Relaxed surfaces of Se3O9Nd8 (P21/m)

Miller indices refer to the conventional cell with roughly a = 13.7 Å, b = 7.9 Å, c = 6.8 Å, beta = 90.0°. A slab's termination, or an adsorbate's site, needn't be the most stable one. Unless it was free, the lattice is the bulk crystal's, which may come from another functional.

A (22-1) slab (64 Nd, 72 O and 24 Se atoms), relaxed in r2SCAN:
160
Lattice="15.9437 0 0 -3.9661 15.6651 0 0 0 26.7711" pbc="T T F"
O 3.985 3.665 7.863
O 0.116 3.51 8.048
O 7.883 3.537 8.018
O 2.042 11.377 7.98
O 6.052 11.454 8.03
O -2.027 11.282 8.067
O 9.943 11.376 8.109
O 11.981 3.327 8.189
Se 7.943 0.036 8.374
Se -3.921 15.648 8.437
Se 2.022 7.896 8.529
Se 5.965 7.897 8.508
Nd 9.86 2.519 8.583
Nd 14.081 2.492 8.609
Se -1.979 7.834 8.629
Se 9.994 7.84 8.612
Nd 0.039 10.325 8.596
Nd 4.067 10.379 8.552
Nd 2.166 2.442 8.679
Nd 5.834 2.464 8.656
Nd 7.966 10.312 8.651
Nd 11.91 10.29 8.7
Nd 3.986 5.613 8.939
Nd 0.08 5.562 8.999
Nd 7.92 5.586 8.958
Nd 2.121 13.393 8.975
Nd -2.13 13.302 9.051
Nd 9.842 13.485 9.109
Nd 6.162 13.559 9.055
O 4.013 1.022 9.172
Nd 11.987 5.513 9.25
O 8.006 15.085 9.263
O 9.869 4.543 9.692
O 14.084 4.51 9.731
O 4.008 12.442 9.745
O 0.03 12.492 9.668
O 5.865 4.612 9.822
O 2.132 4.584 9.863
O 7.97 12.307 9.864
O 11.961 12.337 9.855
O 13.941 1.82 10.828
O 9.989 1.86 10.808
O 4 9.838 10.813
O 6.104 1.938 10.947
O 7.932 9.693 10.948
O 0.069 9.788 10.857
O 1.896 1.89 10.966
O 11.985 9.635 11.016
Nd 11.95 0.661 11.459
Nd 4.015 0.903 11.482
O 11.979 5.484 11.508
Nd -1.873 8.713 11.62
Nd 9.907 8.687 11.625
Nd -0.036 0.832 11.714
Nd 8.026 0.911 11.731
Nd 2.156 8.598 11.668
Nd 5.833 8.594 11.673
Se 7.981 6.342 11.805
Se -1.959 14.164 11.842
Se 2.035 14.206 11.82
Se 0.015 6.333 11.858
Se 5.934 14.131 11.919
Se 10.034 14.082 11.935
Nd 6.086 3.973 12.044
Nd 10.114 4.018 11.957
Nd 13.825 3.983 11.991
Nd 0.077 11.845 11.986
Nd 3.99 11.851 11.991
Nd 1.893 3.923 12.08
O 3.98 7.203 12.142
Nd 7.928 11.763 12.078
Nd 11.986 11.757 12.239
O 11.96 2.787 12.736
O 3.997 3.015 12.686
O -1.858 10.76 12.734
O -0.059 2.887 12.786
O 8.04 2.994 12.807
O 9.912 10.737 12.751
O 2.082 10.782 12.832
O 5.877 10.776 12.848
O -2.049 8.142 13.939
O 10.099 8.148 13.923
O 11.902 0.265 13.964
O 4.057 0.372 13.985
O 7.982 0.472 14.035
O 1.891 8.164 14.037
O 6.064 8.187 14.02
O 0.002 0.244 14.085
Nd 3.99 7.167 14.533
O 11.996 11.721 14.629
Nd 8.048 7.162 14.693
Nd -1.86 15.001 14.691
Nd 9.891 14.951 14.727
Se 5.943 4.842 14.836
Nd -0.045 7.079 14.785
Nd 11.986 7.073 14.78
Nd 2.151 14.941 14.78
Nd 5.862 14.906 14.814
Se 1.992 4.76 14.929
Se 10.042 4.793 14.852
Se 0.018 12.591 14.913
Nd 11.916 2.348 15.04
Se 13.941 4.718 14.951
Se 7.995 12.582 14.966
Nd 4.035 2.427 15.057
Nd 6.07 10.237 15.146
Nd -2.123 10.326 15.103
Nd 10.143 10.33 15.098
Nd 1.906 10.211 15.151
Nd -0.016 2.356 15.289
Nd 7.992 2.598 15.312
O 3.997 13.44 15.263
O 13.838 1.321 15.824
O 2.102 1.369 15.805
O 8.044 9.231 15.823
O 3.991 9.289 15.755
O 6.001 1.439 15.943
O -0.036 9.136 15.915
O 9.953 1.399 15.963
O 11.976 9.086 15.958
O 4.016 6.587 16.916
O 8.007 6.617 16.907
O -2.099 14.34 16.908
O 10.111 14.312 16.949
O 11.968 6.482 17.027
O 1.892 14.414 17.04
O 0.003 6.432 17.103
O 6.108 14.381 17.079
O 7.97 3.84 17.508
Nd 3.989 13.411 17.521
O -0.014 2.237 17.6
Nd 6.135 5.439 17.662
Nd 9.814 5.365 17.716
Nd 2.162 5.622 17.72
Nd 13.855 5.531 17.796
Nd 8.056 13.339 17.813
Nd 11.991 13.311 17.832
Nd -0.047 13.362 17.772
Nd 1.833 0.817 18.092
Nd 14.108 0.795 18.115
Nd 4.067 8.634 18.071
Nd 8.01 8.613 18.12
Se 2.012 11.09 18.142
Nd 10.082 0.74 18.188
Nd 5.862 0.767 18.162
Nd 11.909 8.545 18.219
Nd -0.006 8.599 18.175
Se -1.99 11.028 18.242
Se 5.982 11.084 18.159
Se 3.954 3.276 18.335
Se 10.011 11.027 18.264
Se 11.999 3.223 18.398
O 3.996 15.597 18.582
O 6.033 7.548 18.662
O 9.924 7.47 18.741
O 2.059 7.642 18.704
O -0.084 15.414 18.723
O 13.934 7.547 18.791
O 8.093 15.387 18.753
O 11.991 15.259 18.908

A (401) slab (64 Nd, 72 O and 24 Se atoms), relaxed in r2SCAN with the first 72 atoms held:
160
Lattice="7.9737 0 0 0 31.2957 0 0 0 26.8212" pbc="T T F"
O 5.98 7.818 11.04
O 5.98 23.391 11.028
O 4.064 31.187 11.014
O 7.896 31.187 11.014
O 5.98 11.959 11.437
Nd 1.993 0.914 11.528
Nd 0.06 8.74 11.692
Nd 3.927 8.74 11.692
Nd 1.993 16.539 11.671
Nd 5.98 0.963 11.787
Se 1.993 11.09 11.832
Nd 0.137 24.49 11.778
Nd 3.85 24.49 11.778
Se 0 3.272 11.86
Se 3.987 3.272 11.86
Nd 1.993 5.582 11.934
Nd 4.124 13.35 11.943
Nd 7.837 13.35 11.943
Nd 5.98 16.625 11.853
Se 0 18.92 11.86
Se 3.987 18.92 11.86
Nd 1.993 21.215 11.867
Se 5.98 26.75 11.889
Nd 5.98 21.301 12.05
Nd 4.047 29.1 12.029
Nd 7.914 29.1 12.029
Nd 5.98 5.63 12.193
O 1.993 25.882 12.284
O 0.077 6.653 12.707
O 3.91 6.653 12.707
O 1.993 14.45 12.692
O 1.993 30.022 12.681
O 0.096 22.274 12.833
O 3.891 22.274 12.833
O 5.98 30.134 12.823
O 5.98 14.536 12.861
O 1.993 1.4 13.998
O 4.083 9.26 13.988
O 7.878 9.26 13.988
O 1.993 16.997 13.961
O 5.98 1.511 14.14
O 5.98 17.084 14.129
O 4.064 24.88 14.115
O 7.896 24.88 14.115
O 5.98 5.652 14.537
Nd 1.993 25.903 14.628
Nd 0.06 2.434 14.792
Nd 3.927 2.434 14.792
Nd 1.993 10.232 14.772
Se 1.993 4.784 14.932
Nd 0.137 18.183 14.878
Nd 3.85 18.183 14.878
Nd 5.98 25.952 14.887
Nd 4.124 7.044 15.043
Nd 7.837 7.044 15.043
Nd 5.98 10.318 14.954
Se 0 12.613 14.961
Se 3.987 12.613 14.961
Nd 1.993 14.908 14.968
Se 5.98 20.443 14.989
Se 0 28.261 14.961
Se 3.987 28.261 14.961
Nd 1.993 30.571 15.034
Nd 5.98 14.994 15.15
Nd 4.047 22.793 15.13
Nd 7.914 22.793 15.13
Nd 5.98 30.619 15.294
O 1.993 19.575 15.385
O 0.077 0.347 15.807
O 3.91 0.347 15.807
O 1.993 8.143 15.793
O 1.993 23.716 15.782
O 1.993 13.954 7.928
O 1.993 29.505 7.857
O 4.05 21.751 8.02
O 7.911 21.751 8.02
O 4.025 6.154 8.052
O 7.936 6.154 8.052
O 5.98 14.11 8.138
O 5.98 29.638 8.265
Se 5.98 1.851 8.391
Se 1.993 17.376 8.515
Nd 1.993 7.176 8.57
Se 4.007 9.579 8.598
Se 7.954 9.579 8.598
Nd 0.054 15.003 8.614
Nd 3.933 15.003 8.614
O 5.98 18.251 8.594
Nd 1.993 22.681 8.572
Se 3.993 25.288 8.595
Se 7.968 25.288 8.595
Nd 5.98 7.258 8.698
Nd 5.98 22.831 8.706
Nd 0.137 30.656 8.706
Nd 3.85 30.656 8.706
Nd 1.993 11.892 8.9
Nd 4.173 19.605 8.93
Nd 7.788 19.605 8.93
Nd 1.993 27.495 8.853
Nd 4.091 4.124 9.012
Nd 7.87 4.124 9.012
Nd 5.98 27.534 9.049
O 1.993 0.828 9.215
Nd 5.98 11.947 9.177
O 1.993 4.959 9.637
O 0.091 12.914 9.671
O 3.895 12.914 9.671
O 1.993 20.677 9.705
O 5.98 5.125 9.794
O 0.15 28.518 9.838
O 3.837 28.518 9.838
O 5.98 20.804 9.859
O 1.993 7.668 10.84
O 4.064 15.543 10.886
O 7.897 15.543 10.886
O 1.993 23.313 10.851
O 0.077 15.991 15.935
O 3.91 15.991 15.935
O 5.98 8.221 15.97
O 5.98 23.866 15.981
O 4.137 3.015 16.983
O 7.824 3.015 16.983
O 1.993 10.73 16.962
O 1.993 26.409 17.027
O 5.98 10.856 17.116
O 4.078 18.619 17.151
O 7.882 18.619 17.151
O 5.98 26.575 17.184
Nd 1.993 19.587 17.645
O 5.98 30.705 17.606
Nd 1.993 3.999 17.772
Nd 0.104 27.41 17.809
Nd 3.883 27.41 17.809
Nd 0.186 11.929 17.891
Nd 3.801 11.929 17.891
Nd 5.98 19.642 17.921
Nd 5.98 4.038 17.968
Nd 4.124 0.878 18.115
Nd 7.836 0.878 18.115
Nd 1.993 8.703 18.115
Nd 1.993 24.276 18.123
Se 0.006 6.246 18.226
Se 3.981 6.246 18.226
Nd 5.98 8.852 18.249
O 1.993 13.283 18.227
Nd 4.04 16.53 18.207
Nd 7.92 16.53 18.207
Se 0.02 21.954 18.224
Se 3.967 21.954 18.224
Se 5.98 14.158 18.306
Nd 5.98 24.358 18.251
Se 1.993 29.683 18.43
O 1.993 1.896 18.557
O 1.993 17.424 18.683
O 0.063 9.782 18.802
O 3.924 9.782 18.802
O 0.038 25.379 18.769
O 3.949 25.379 18.769
O 5.98 17.579 18.893
O 5.98 2.029 18.964

A (201) slab (48 Nd, 54 O and 18 Se atoms), relaxed in r2SCAN:
120
Lattice="7.9737 0 0 0 19.6844 0 0 0 30.3577" pbc="T T F"
Se 1.993 16.861 7.687
O 1.993 13.42 8.087
O 5.98 13.829 8.272
O 5.98 3.923 8.386
Nd 0.121 14.721 8.42
Nd 3.866 14.721 8.42
O 1.993 3.394 8.458
Nd 0.206 4.798 8.641
Nd 3.781 4.798 8.641
O 1.993 6.273 8.602
Nd 1.993 11.924 9.751
Nd 5.98 2.212 9.905
Nd 5.98 12.16 9.992
Se 4.029 9.727 10.124
Se 7.932 9.727 10.124
Se 4.029 19.601 10.142
Se 7.932 19.601 10.142
O 0.115 13.195 10.162
O 3.872 13.195 10.162
Nd 1.993 2.049 10.314
O 4.102 16.077 10.382
O 7.858 16.077 10.382
O 0.04 3.36 10.452
O 3.947 3.36 10.452
O 4.157 6.275 10.483
O 7.804 6.275 10.483
Nd 1.993 7.42 10.54
Nd 1.993 17.279 10.637
Nd 5.98 17.405 10.923
Nd 5.98 7.634 11.005
O 5.98 12.874 12.132
Nd 4.102 14.417 12.128
Nd 7.858 14.417 12.128
Nd 4.073 4.763 12.256
Nd 7.888 4.763 12.256
O 1.993 15.684 12.422
O 1.993 5.834 12.454
O 5.98 15.814 12.598
O 5.98 6.031 12.718
Se 5.98 2.435 12.825
Se 1.993 12.217 12.752
O 1.993 18.52 12.798
O 1.993 8.77 12.92
O 5.98 18.643 12.946
O 1.993 1.822 13.014
O 5.98 8.889 13.015
Nd 0.107 0.177 13.267
Nd 3.88 0.177 13.267
Nd 0.055 9.982 13.307
Nd 3.932 9.982 13.307
Nd 1.993 16.858 14.412
Nd 1.993 7.106 14.529
Nd 5.98 16.983 14.594
Nd 5.98 7.205 14.858
O 0.04 8.33 14.987
O 3.947 8.33 14.987
O 0.092 18.159 15.012
O 3.895 18.159 15.012
Se 0 4.833 15.179
Se 3.987 4.833 15.179
Se 0 14.675 15.179
Se 3.987 14.675 15.179
O 4.079 11.191 15.345
O 7.881 11.191 15.345
O 4.027 1.336 15.371
O 7.934 1.336 15.371
Nd 1.993 2.461 15.5
Nd 5.98 2.56 15.828
Nd 1.993 12.367 15.763
Nd 5.98 12.492 15.945
Nd 4.094 9.489 17.09
Nd 7.866 9.489 17.09
Nd 4.042 19.369 17.051
Nd 7.919 19.369 17.051
O 1.993 0.778 17.343
O 5.98 7.844 17.344
O 5.98 0.897 17.438
O 1.993 10.708 17.412
Se 1.993 7.232 17.533
O 1.993 3.636 17.64
O 5.98 10.831 17.56
Se 5.98 17.134 17.606
O 1.993 13.537 17.76
O 5.98 3.832 17.903
O 5.98 13.667 17.936
Nd 0.086 4.904 18.101
Nd 3.901 4.904 18.101
Nd 0.116 14.933 18.23
Nd 3.871 14.933 18.23
O 1.993 16.476 18.225
Nd 1.993 2.032 19.353
Nd 1.993 11.946 19.435
Nd 5.98 12.071 19.721
Nd 5.98 2.246 19.818
O 0.17 3.391 19.875
O 3.817 3.391 19.875
O 4.027 6.306 19.905
O 7.934 6.306 19.905
Nd 5.98 7.617 20.044
O 0.115 13.274 19.976
O 3.872 13.274 19.976
Se 0.042 9.749 20.216
Se 3.945 9.749 20.216
O 4.102 16.156 20.196
O 7.859 16.156 20.196
Se 0.042 19.623 20.234
Se 3.945 19.623 20.234
Nd 1.993 17.191 20.366
Nd 1.993 7.454 20.453
Nd 5.98 17.426 20.606
Nd 4.193 4.868 21.717
Nd 7.768 4.868 21.717
O 5.98 3.394 21.756
O 5.98 6.272 21.9
Nd 4.108 14.629 21.938
Nd 7.853 14.629 21.938
O 1.993 5.744 21.971
O 1.993 15.522 22.086
O 5.98 15.931 22.271
Se 5.98 12.49 22.671

A (11-1) slab (48 Nd, 54 O and 18 Se atoms), relaxed in r2SCAN with the first 60 atoms held:
120
Lattice="10.6285 0 0 -4.6629 14.7855 0 0 0 30.2893" pbc="T T F"
O 0.463 12.718 12.01
Nd 8.837 2.757 12.109
Nd -0.266 6.633 12.096
Nd 1.134 10.473 12.055
Nd 2.534 13.879 12.055
O -0.021 4.311 12.436
O 9.229 0.503 12.497
O 1.566 8.027 12.467
O 3.145 11.628 12.523
Se 5.982 1.887 12.683
Se -1.664 9.279 12.683
O 4.156 6.93 12.843
O 2.735 3.27 12.869
O 5.735 10.532 12.899
O -3.306 14.248 12.93
Nd 3.127 1.016 13.257
Nd 4.767 4.679 13.311
Nd 6.167 8.086 13.311
Nd -3.061 11.925 13.27
O 6.838 5.841 13.356
Nd 1.197 3.89 14.5
Nd 2.635 7.548 14.483
Nd 4.172 11.159 14.558
Nd 10.393 0.102 14.686
O 1.593 1.622 14.888
O 6.02 12.535 14.889
O 3.114 5.3 15.016
O 4.533 8.815 15.018
Se 8.973 2.83 15.145
Se -0.169 6.554 15.14
Se 1.327 10.223 15.145
Se 2.824 13.891 15.149
O 4.204 0.36 15.273
O -1.878 11.63 15.272
O 5.724 4.038 15.401
O 7.263 7.91 15.4
Nd 7.553 5.558 15.603
Nd -1.517 9.286 15.731
Nd 6.12 1.77 15.789
Nd 0.019 12.897 15.806
O -4.184 14.604 16.933
Nd 2.55 0.98 16.978
Nd 4.191 4.644 17.032
Nd 5.716 8.52 17.019
Nd -3.513 12.359 16.978
O 4.582 2.389 17.42
O 5.96 6.198 17.359
O -3.08 9.913 17.39
O -1.502 13.515 17.446
Se 1.335 3.773 17.606
Se 4.318 11.166 17.606
O 8.717 5.157 17.792
O -0.49 8.817 17.767
O 1.088 12.418 17.822
O 7.339 1.349 17.853
Nd 9.109 2.902 18.181
Nd 0.12 6.566 18.234
Nd 1.521 9.973 18.234
Nd 2.921 13.812 18.193
O 2.191 7.727 18.279
Se 2.64 7.55 7.667
O 8.514 5.177 8.007
O -0.548 8.715 8.143
O 7.428 1.388 8.16
O 1.293 12.39 8.213
Nd 0.02 6.353 8.418
Nd 1.301 10.003 8.366
Nd 9.158 3.053 8.451
Nd 2.885 13.934 8.454
O 0.52 4.083 8.557
Nd 5.822 2.061 9.73
Nd 7.189 5.738 9.665
Nd -1.941 9.295 9.747
Nd -0.297 12.988 9.906
Se 2.955 0.934 10.092
Se 4.426 4.657 10.099
Se 5.888 8.388 10.103
O -0.101 10.666 10.096
Se -3.236 12.07 10.065
O 1.51 14.557 10.072
O 7.683 3.513 10.223
O -1.572 6.96 10.229
O 2.674 9.823 10.333
O 4.182 13.321 10.261
O -0.365 2.088 10.385
O 1.203 6.059 10.452
Nd 1.523 3.709 10.563
Nd 3.076 7.415 10.67
Nd 4.636 10.986 10.874
Nd -4.505 14.69 10.92
Nd -2.008 9.406 19.418
Nd -0.458 13.056 19.452
Nd 7.227 5.758 19.577
Nd 5.816 1.976 19.724
O 7.65 3.481 19.83
O -1.435 7.203 19.948
O 1.441 14.282 19.915
O -0.346 2.183 20.041
O -0.051 10.726 20.047
Se 4.372 4.699 20.15
Se 5.823 8.47 20.145
O 4.26 13.522 20.072
O 1.153 5.852 20.183
O 2.724 9.773 20.228
Se 2.972 0.909 20.274
Se -3.217 12.075 20.309
Nd 2.939 7.358 20.372
Nd 1.581 3.598 20.538
Nd 0.154 0.037 20.615
Nd 4.535 11.18 20.569
O 6.807 1.554 21.731
Nd 8.723 2.871 21.855
Nd -0.299 6.353 21.911
Nd 1.305 10.257 21.85
Nd 2.867 14.225 21.854
O 0.148 4.144 22.132
O 1.37 8.048 22.071
O 2.934 11.818 22.137
O 9.468 0.529 22.292
Se 7.65 5.541 22.582
